Relaxed crystal structures

ThRhIn5 (P4/mmm), relaxed in r2SCAN+rVV10:
{"group": "P4/mmm", "cell": {"a": 4.674, "c": 7.541}, "sites": [["Th", "1a", 0, 0, 0], ["Rh", "1b", 0, 0, 0.5], ["In", "1c", 0.5, 0.5, 0], ["In", "4i", 0, 0.5, 0.3064]]}

LiRhIn2 (Fm-3m), relaxed in r2SCAN+rVV10:
{"group": "Fm-3m", "cell": {"a": 6.436}, "sites": [["Rh", "4a", 0, 0, 0], ["Li", "4b", 0.5, 0.5, 0.5], ["In", "8c", 0.25, 0.25, 0.25]]}

In2Po (P-3m1), relaxed in r2SCAN+rVV10:
{"group": "P-3m1", "cell": {"a": 4.487, "c": 5.451}, "sites": [["In", "2d", "1/3", "2/3", 0.3417], ["Po", "1a", 0, 0, 0]]}

TlInPo (P3m1), relaxed in r2SCAN+rVV10:
{"group": "P3m1", "cell": {"a": 4.767, "c": 5.175}, "sites": [["Po", "1a", 0, 0, 0], ["In", "1b", "1/3", "2/3", 0.297], ["Tl", "1c", "2/3", "1/3", 0.6227]]}

TlInPo (P-3m1), relaxed in r2SCAN+rVV10:
{"group": "P-3m1", "cell": {"a": 4.631, "c": 10.904}, "sites": [["In", "2d", "1/3", "2/3", 0.0768], ["Po", "2c", 0, 0, 0.2375], ["Tl", "2d", "1/3", "2/3", 0.5909]]}

BaPtHgIn2 (I4mm), relaxed in r2SCAN+rVV10:
{"group": "I4mm", "cell": {"a": 4.686, "c": 11.88}, "sites": [["Ba", "2a", 0, 0, 0], ["Pt", "2a", 0, 0, 0.3733], ["Hg", "2a", 0, 0, 0.6039], ["In", "4b", 0, 0.5, 0.2587]]}

RaPtHgIn2 (I4mm), relaxed in r2SCAN+rVV10:
{"group": "I4mm", "cell": {"a": 4.719, "c": 12.112}, "sites": [["Ra", "2a", 0, 0, 0], ["Pt", "2a", 0, 0, 0.3724], ["Hg", "2a", 0, 0, 0.6041], ["In", "4b", 0, 0.5, 0.2593]]}

RaPdHgIn2 (I4mm), relaxed in r2SCAN+rVV10:
{"group": "I4mm", "cell": {"a": 4.718, "c": 12.215}, "sites": [["Ra", "2a", 0, 0, 0], ["Pd", "2a", 0, 0, 0.3703], ["Hg", "2a", 0, 0, 0.6019], ["In", "4b", 0, 0.5, 0.258]]}

TlInTe (P-3m1), relaxed in r2SCAN+rVV10:
{"group": "P-3m1", "cell": {"a": 4.442, "c": 11.369}, "sites": [["In", "2d", "1/3", "2/3", 0.0808], ["Te", "2c", 0, 0, 0.2322], ["Tl", "2d", "1/3", "2/3", 0.599]]}

TlInTe (P3m1), relaxed in r2SCAN+rVV10:
{"group": "P3m1", "cell": {"a": 4.621, "c": 5.318}, "sites": [["Te", "1a", 0, 0, 0], ["In", "1b", "1/3", "2/3", 0.2874], ["Tl", "1c", "2/3", "1/3", 0.6381]]}

TlInTe (R-3m), relaxed in r2SCAN+rVV10:
{"group": "R-3m", "cell": {"a": 4.375, "c": 35.018}, "sites": [["In", "6c", 0, 0, 0.3602], ["Te", "6c", 0, 0, 0.0761], ["Tl", "6c", 0, 0, 0.1997]]}

TlIn3Te2 (P3m1), relaxed in r2SCAN+rVV10:
{"group": "P3m1", "cell": {"a": 4.475, "c": 10.904}, "sites": [["Te", "1a", 0, 0, 0], ["In", "1b", "1/3", "2/3", 0.1513], ["In", "1c", "2/3", "1/3", 0.3163], ["Te", "1a", 0, 0, 0.4841], ["In", "1b", "1/3", "2/3", 0.6389], ["Tl", "1c", "2/3", "1/3", 0.8213]]}

TlInTe (P-3m1), relaxed in PBEsol:
{"group": "P-3m1", "cell": {"a": 4.433, "c": 11.189}, "sites": [["In", "2d", "1/3", "2/3", 0.081], ["Te", "2c", 0, 0, 0.2333], ["Tl", "2d", "1/3", "2/3", 0.5983]]}
